Relaxed structures: NaAg3TiTe4

In NaAg3TiTe4, one Ag atom in 12 was replaced by Mg, Mn or Hg. All runs used one cell of 36 atoms, in which the atoms and the lattice relaxed.

NaAg3TiTe4 (P-43m), relaxed in r2SCAN+rVV10 (our DFT code):
{"group": "P-43m", "cell": {"a": 6.532}, "sites": [["Ag", "3c", 0, 0.5, 0.5], ["Na", "1a", 0, 0, 0], ["Te", "4e", 0.266, 0.266, 0.266], ["Ti", "1b", 0.5, 0.5, 0.5]]}

NaAg3TiTe4 (P-43m), relaxed in HSE06 (our DFT code):
{"group": "P-43m", "cell": {"a": 6.622}, "sites": [["Ag", "3c", 0, 0.5, 0.5], ["Na", "1a", 0, 0, 0], ["Te", "4e", 0.2702, 0.2702, 0.2702], ["Ti", "1b", 0.5, 0.5, 0.5]]}

NaAg3TiTe4 (P-43m), relaxed in N12-SX (VASP):
{"group": "P-43m", "cell": {"a": 6.576}, "sites": [["Ag", "3c", 0, 0.5, 0.5], ["Na", "1a", 0, 0, 0], ["Te", "4e", 0.2682, 0.2682, 0.2682], ["Ti", "1b", 0.5, 0.5, 0.5]]}

Mg substituting for Ag in NaAg3TiTe4 (P-43m), 1 in 12, spin-polarized, relaxed in r2SCAN (our DFT code):
{"group": "I-42m", "cell": {"a": 13.114, "c": 13.395}, "sites": [["Ag", "2a", 0, 0, 0], ["Ag", "4c", 0, 0.5, 0], ["Ag", "16j", 0.004, 0.2498, 0.7503], ["Mg", "2b", 0, 0, 0.5], ["Na", "8i", 0.2461, 0.2461, 0.5007], ["Te", "8i", 0.1138, 0.1138, 0.3646], ["Te", "8i", 0.1188, 0.1188, 0.8711], ["Te", "16j", 0.1148, 0.3827, 0.1345], ["Ti", "4d", 0, 0.5, 0.25], ["Ti", "4e", 0, 0, 0.2381]]}

Mg substituting for Ag in NaAg3TiTe4 (P-43m), 1 in 12, spin-polarized, relaxed in PBEsol (our DFT code):
{"group": "I-42m", "cell": {"a": 12.884, "c": 13.291}, "sites": [["Ag", "2a", 0, 0, 0], ["Ag", "4c", 0, 0.5, 0], ["Ag", "16j", 0.0045, 0.2502, 0.7523], ["Mg", "2b", 0, 0, 0.5], ["Na", "8i", 0.2434, 0.2434, 0.5006], ["Te", "8i", 0.1143, 0.1143, 0.3614], ["Te", "8i", 0.1201, 0.1201, 0.8736], ["Te", "16j", 0.1162, 0.3823, 0.1337], ["Ti", "4d", 0, 0.5, 0.25], ["Ti", "4e", 0, 0, 0.2352]]}

Mg substituting for Ag in NaAg3TiTe4 (P-43m), 1 in 12, spin-polarized, relaxed in r2SCAN+rVV10 (our DFT code):
{"group": "I-42m", "cell": {"a": 12.992, "c": 13.304}, "sites": [["Ag", "2a", 0, 0, 0], ["Ag", "4c", 0, 0.5, 0], ["Ag", "16j", 0.0045, 0.2498, 0.7505], ["Mg", "2b", 0, 0, 0.5], ["Na", "8i", 0.2452, 0.2452, 0.501], ["Te", "8i", 0.1146, 0.1146, 0.3645], ["Te", "8i", 0.1199, 0.1199, 0.8725], ["Te", "16j", 0.1155, 0.3816, 0.1337], ["Ti", "4d", 0, 0.5, 0.25], ["Ti", "4e", 0, 0, 0.2373]]}

Mn substituting for Ag in NaAg3TiTe4 (P-43m), 1 in 12, spin-polarized, relaxed in r2SCAN (our DFT code):
{"group": "I-42m", "cell": {"a": 13.173, "c": 13.163}, "sites": [["Ag", "2a", 0, 0, 0], ["Ag", "4c", 0, 0.5, 0], ["Ag", "16j", 0.0011, 0.2493, 0.7466], ["Mn", "2b", 0, 0, 0.5], ["Na", "8i", 0.2489, 0.2489, 0.0006], ["Te", "8i", 0.1147, 0.1147, 0.3726], ["Te", "8i", 0.1166, 0.1166, 0.8658], ["Te", "16j", 0.1146, 0.3821, 0.1342], ["Ti", "4d", 0, 0.5, 0.25], ["Ti", "4e", 0, 0, 0.2488]]}

Mn substituting for Ag in NaAg3TiTe4 (P-43m), 1 in 12, spin-polarized, relaxed in PBEsol (our DFT code):
{"group": "I-42m", "cell": {"a": 12.995, "c": 12.871}, "sites": [["Ag", "2a", 0, 0, 0], ["Ag", "4c", 0, 0.5, 0], ["Ag", "16j", 0.0009, 0.2489, 0.255], ["Mn", "2b", 0, 0, 0.5], ["Na", "8i", 0.2462, 0.2462, 0.9998], ["Te", "8i", 0.1157, 0.1157, 0.3774], ["Te", "8i", 0.1161, 0.1161, 0.8637], ["Te", "16j", 0.1158, 0.3812, 0.1333], ["Ti", "4d", 0, 0.5, 0.25], ["Ti", "4e", 0, 0, 0.2546]]}

Mn substituting for Ag in NaAg3TiTe4 (P-43m), 1 in 12, spin-polarized, relaxed in r2SCAN+rVV10 (our DFT code):
{"group": "I-42m", "cell": {"a": 13.06, "c": 13.048}, "sites": [["Ag", "2a", 0, 0, 0], ["Ag", "4c", 0, 0.5, 0], ["Ag", "16j", 0.0009, 0.2492, 0.7463], ["Mn", "2b", 0, 0, 0.5], ["Na", "8i", 0.2486, 0.2486, 0.0005], ["Te", "8i", 0.1157, 0.1157, 0.3736], ["Te", "8i", 0.1173, 0.1173, 0.8663], ["Te", "16j", 0.1154, 0.3811, 0.1334], ["Ti", "4d", 0, 0.5, 0.25], ["Ti", "4e", 0, 0, 0.2494]]}

Hg substituting for Ag in NaAg3TiTe4 (P-43m), 1 in 12, spin-polarized, relaxed in r2SCAN (our DFT code):
{"group": "I-42m", "cell": {"a": 13.061, "c": 13.562}, "sites": [["Ag", "2a", 0, 0, 0], ["Ag", "4c", 0, 0.5, 0], ["Ag", "16j", 0.0053, 0.2505, 0.7548], ["Hg", "2b", 0, 0, 0.5], ["Na", "8i", 0.2415, 0.2415, 0.5006], ["Te", "8i", 0.1136, 0.1136, 0.3561], ["Te", "8i", 0.1202, 0.1202, 0.8749], ["Te", "16j", 0.116, 0.384, 0.1347], ["Ti", "4d", 0, 0.5, 0.25], ["Ti", "4e", 0, 0, 0.2321]]}

Hg substituting for Ag in NaAg3TiTe4 (P-43m), 1 in 12, spin-polarized, relaxed in PBEsol (our DFT code):
{"group": "I-42m", "cell": {"a": 12.823, "c": 13.458}, "sites": [["Ag", "2a", 0, 0, 0], ["Ag", "4c", 0, 0.5, 0], ["Ag", "16j", 0.0058, 0.2508, 0.7569], ["Hg", "2b", 0, 0, 0.5], ["Na", "8i", 0.2379, 0.2379, 0.5003], ["Te", "8i", 0.1136, 0.1136, 0.3526], ["Te", "8i", 0.1218, 0.1218, 0.8777], ["Te", "16j", 0.1163, 0.3824, 0.6339], ["Ti", "4d", 0, 0.5, 0.25], ["Ti", "4e", 0, 0, 0.2287]]}

Hg substituting for Ag in NaAg3TiTe4 (P-43m), 1 in 12, spin-polarized, relaxed in r2SCAN+rVV10 (our DFT code):
{"group": "I-42m", "cell": {"a": 12.935, "c": 13.465}, "sites": [["Ag", "2a", 0, 0, 0], ["Ag", "4c", 0, 0.5, 0], ["Ag", "16j", 0.0061, 0.2504, 0.7549], ["Hg", "2b", 0, 0, 0.5], ["Na", "8i", 0.2403, 0.2403, 0.5009], ["Te", "8i", 0.1143, 0.1143, 0.3561], ["Te", "8i", 0.1214, 0.1214, 0.8765], ["Te", "16j", 0.1167, 0.3829, 0.1339], ["Ti", "4d", 0, 0.5, 0.25], ["Ti", "4e", 0, 0, 0.2311]]}

Hg substituting for Ag in NaAg3TiTe4 (P-43m), 1 in 12, spin-polarized, relaxed in HSE06 (our DFT code):
{"group": "I-42m", "cell": {"a": 13.161, "c": 13.553}, "sites": [["Ag", "2a", 0, 0, 0], ["Ag", "4c", 0, 0.5, 0], ["Ag", "16j", 0.005, 0.2501, 0.7529], ["Hg", "2b", 0, 0, 0.5], ["Na", "8i", 0.2441, 0.2441, 0.5007], ["Te", "8i", 0.1128, 0.1128, 0.3586], ["Te", "8i", 0.1185, 0.1185, 0.8723], ["Te", "16j", 0.1141, 0.3846, 0.136], ["Ti", "4d", 0, 0.5, 0.25], ["Ti", "4e", 0, 0, 0.2348]]}
